Relaxed point defects in ZnMg4Se5 (Cmc21)

Each is one defect in a periodic cell, named by the atoms that it adds and removes. Nearby atoms may have rearranged, and its site needn't be the most stable one. Unless it was free, the lattice is the bulk crystal's, which may come from another functional.

One interstitial Mg atom (Mg49Se60Zn12, charge +2), relaxed in r2SCAN+rVV10:
121
Lattice="0 0 -13.4723 10.4258 10.807 0 10.4258 -10.807 0" pbc="T T T"
Mg 12.484 -4.819 -13.467
Mg 18.827 -1.238 -13.465
Mg 8.402 -4.812 -13.443
Mg 16.722 2.407 -13.418
Mg 14.559 6.007 -13.45
Se 10.446 -1.095 -11.063
Se 10.439 -8.32 -11.002
Se 14.597 -1.266 -10.962
Se 6.242 -1.223 -10.966
Se 4.191 2.379 -10.952
Se 12.413 2.389 -10.973
Se 10.439 6.094 -11.034
Se 8.445 -4.811 -10.862
Se 12.423 -4.842 -10.89
Se 2.008 -1.247 -10.94
Se 18.869 -1.218 -10.892
Se 8.429 2.38 -10.948
Se 14.634 5.948 -10.883
Se 6.274 5.973 -10.928
Se 16.672 2.349 -10.846
Mg 8.394 -2.321 -10.199
Mg 2.079 1.194 -10.202
Zn 10.423 1.196 -10.166
Mg 14.495 1.15 -10.198
Mg 6.33 -6.025 -10.096
Zn 10.441 -6.035 -10.132
Mg 14.583 -6.015 -10.133
Mg 4.142 -2.418 -10.139
Mg 12.455 -2.388 -10.143
Mg 16.728 -2.414 -10.135
Mg 6.309 1.196 -10.147
Mg 18.836 1.212 -10.121
Mg 8.409 4.813 -10.139
Mg 12.465 4.811 -10.142
Zn 10.443 8.367 -10.135
Se 10.417 1.163 -7.696
Se 10.427 8.328 -7.668
Se 10.366 -6.127 -7.584
Se 14.592 -5.943 -7.569
Se 4.215 -2.415 -7.572
Se 12.377 -2.409 -7.569
Se 16.692 -2.346 -7.57
Se 8.426 -2.153 -7.632
Se 14.406 1.122 -7.631
Se 2.134 1.152 -7.612
Se 6.261 1.273 -7.584
Se 8.455 4.849 -7.569
Se 12.466 4.855 -7.569
Se 6.403 -6.049 -7.46
Se 18.868 1.305 -7.481
Mg 16.489 2.231 -6.966
Mg 8.436 -4.502 -6.923
Zn 10.669 -8.495 -6.844
Mg 2.067 -1.294 -6.766
Mg 14.523 -1.28 -6.759
Zn 10.48 -1.077 -6.755
Mg 8.391 2.415 -6.768
Mg 12.397 2.44 -6.753
Mg 6.321 6.025 -6.774
Zn 10.449 6.036 -6.764
Mg 12.468 -4.821 -6.74
Mg 18.827 -1.228 -6.746
Mg 6.253 -1.121 -6.747
Mg 4.186 2.46 -6.748
Mg 14.601 5.988 -6.735
Mg 8.386 -7.218 -5.699
Se 10.396 -8.308 -4.311
Se 8.444 -4.911 -4.295
Se 10.446 -1.115 -4.303
Se 16.803 2.425 -4.318
Se 10.436 6.097 -4.304
Se 12.457 -4.815 -4.178
Se 1.995 -1.223 -4.204
Se 6.257 -1.247 -4.195
Se 14.631 -1.211 -4.204
Se 18.866 -1.248 -4.189
Se 4.169 2.378 -4.194
Se 8.449 2.374 -4.206
Se 12.451 2.388 -4.193
Se 6.271 5.967 -4.214
Se 14.594 5.978 -4.186
Mg 14.594 -6.009 -3.366
Mg 4.121 -2.402 -3.372
Mg 8.403 -2.361 -3.407
Mg 12.49 -2.36 -3.381
Mg 16.734 -2.435 -3.377
Mg 2.085 1.184 -3.375
Mg 6.318 1.195 -3.397
Zn 10.441 1.183 -3.394
Mg 14.573 1.205 -3.408
Mg 8.406 4.813 -3.399
Mg 12.449 4.827 -3.377
Zn 10.445 8.363 -3.377
Mg 6.243 -5.965 -3.306
Zn 10.526 -5.986 -3.313
Mg 18.828 1.116 -3.294
Se 10.429 -6.095 -0.892
Se 10.438 1.102 -0.943
Se 14.637 1.245 -0.856
Se 10.428 8.309 -0.923
Se 6.276 -5.983 -0.779
Se 14.607 -5.969 -0.815
Se 4.175 -2.39 -0.822
Se 8.443 -2.406 -0.846
Se 12.437 -2.392 -0.825
Se 16.699 -2.376 -0.824
Se 1.997 1.227 -0.822
Se 6.269 1.226 -0.846
Se 18.85 1.225 -0.765
Se 8.441 4.825 -0.834
Se 12.441 4.837 -0.818
Mg 12.469 2.388 -0.064
Zn 10.44 -8.394 -0.005
Mg 2.039 -1.23 -0.034
Mg 6.302 -1.197 -0.05
Zn 10.446 -1.181 -0.049
Mg 14.57 -1.196 -0.047
Mg 4.155 2.409 -0.035
Mg 8.405 2.386 -0.041
Mg 6.318 6.005 -0.016
Zn 10.43 6.015 -0.023

One interstitial Zn atom (Mg48Se60Zn13, charge +2), relaxed in r2SCAN+rVV10:
121
Lattice="0 0 -13.4723 10.4258 10.807 0 10.4258 -10.807 0" pbc="T T T"
Zn 10.433 -8.501 -13.398
Mg 8.294 -4.736 -13.405
Mg 12.568 -4.737 -13.394
Se 10.43 -1.082 -11.042
Se 10.43 6.124 -11.038
Se 10.43 -8.352 -10.941
Se 1.999 -1.21 -10.923
Se 6.251 -1.219 -10.939
Se 14.608 -1.219 -10.938
Se 18.861 -1.211 -10.922
Se 4.181 2.38 -10.927
Se 8.434 2.397 -10.929
Se 12.423 2.396 -10.929
Se 16.677 2.38 -10.928
Se 6.27 5.99 -10.94
Se 14.589 5.99 -10.941
Se 8.38 -4.786 -10.838
Se 12.478 -4.786 -10.828
Zn 10.428 -5.99 -10.515
Mg 6.232 -6.026 -10.107
Mg 14.627 -6.026 -10.104
Mg 4.128 -2.399 -10.128
Mg 16.731 -2.399 -10.127
Mg 8.396 -2.303 -10.119
Mg 12.463 -2.302 -10.115
Mg 2.087 1.2 -10.106
Mg 6.317 1.203 -10.133
Zn 10.428 1.212 -10.132
Mg 14.542 1.203 -10.133
Mg 18.773 1.2 -10.107
Mg 8.411 4.838 -10.137
Mg 12.449 4.837 -10.138
Zn 10.431 8.398 -10.124
Se 10.426 -6.067 -7.667
Se 10.429 1.14 -7.669
Se 10.43 8.322 -7.662
Se 4.177 -2.357 -7.566
Se 16.682 -2.358 -7.565
Se 8.429 -2.304 -7.551
Se 6.272 1.246 -7.571
Se 14.588 1.246 -7.571
Se 8.447 4.841 -7.567
Se 12.419 4.838 -7.569
Se 6.203 -5.982 -7.546
Se 14.657 -5.982 -7.543
Se 12.428 -2.305 -7.546
Se 2.041 1.224 -7.527
Se 18.817 1.224 -7.528
Zn 10.428 -8.512 -6.875
Mg 8.261 -4.719 -6.899
Mg 12.592 -4.724 -6.907
Mg 2.035 -1.242 -6.751
Mg 18.824 -1.242 -6.751
Mg 8.402 2.411 -6.761
Mg 12.458 2.409 -6.76
Zn 10.436 6.032 -6.758
Mg 6.273 -1.159 -6.745
Mg 14.586 -1.159 -6.744
Zn 10.427 -1.112 -6.744
Mg 4.179 2.409 -6.732
Mg 16.681 2.41 -6.733
Mg 6.351 6.038 -6.746
Mg 14.511 6.038 -6.747
Zn 10.421 -6.017 -5.304
Se 10.431 -1.083 -4.293
Se 10.432 6.127 -4.295
Se 10.435 -8.269 -4.215
Se 8.498 -4.869 -4.182
Se 12.369 -4.871 -4.184
Se 1.995 -1.202 -4.187
Se 6.263 -1.245 -4.188
Se 14.6 -1.243 -4.187
Se 18.868 -1.201 -4.186
Se 4.199 2.365 -4.181
Se 8.438 2.394 -4.194
Se 12.422 2.393 -4.194
Se 16.666 2.365 -4.182
Se 6.261 5.996 -4.19
Se 14.604 5.995 -4.191
Mg 6.25 -6.039 -3.382
Mg 14.619 -6.04 -3.379
Mg 4.122 -2.395 -3.371
Mg 16.741 -2.393 -3.37
Mg 8.415 -2.331 -3.387
Mg 12.449 -2.33 -3.386
Mg 2.107 1.199 -3.357
Mg 6.337 1.185 -3.377
Zn 10.428 1.215 -3.378
Mg 14.526 1.187 -3.378
Mg 18.76 1.202 -3.356
Mg 8.41 4.835 -3.393
Mg 12.455 4.834 -3.395
Zn 10.431 8.401 -3.369
Zn 10.462 -6.053 -2.846
Se 10.431 1.129 -0.924
Se 10.431 8.341 -0.916
Se 6.261 -5.952 -0.831
Se 14.6 -5.952 -0.829
Se 4.178 -2.353 -0.818
Se 8.438 -2.361 -0.828
Se 12.427 -2.365 -0.827
Se 16.684 -2.353 -0.817
Se 2.011 1.247 -0.802
Se 18.853 1.247 -0.801
Se 6.268 1.253 -0.824
Se 14.595 1.253 -0.824
Se 8.444 4.845 -0.829
Se 12.42 4.844 -0.831
Se 10.432 -6.076 -0.54
Mg 2.044 -1.211 -0.016
Mg 6.297 -1.167 -0.024
Mg 14.566 -1.167 -0.024
Mg 18.819 -1.211 -0.015
Zn 10.435 -1.145 -0.031
Mg 4.156 2.429 -0.011
Mg 8.405 2.413 -0.022
Mg 12.458 2.412 -0.023
Mg 16.708 2.429 -0.012
Mg 6.326 6.028 -0.027
Mg 14.537 6.028 -0.028
Zn 10.434 6.052 -0.028
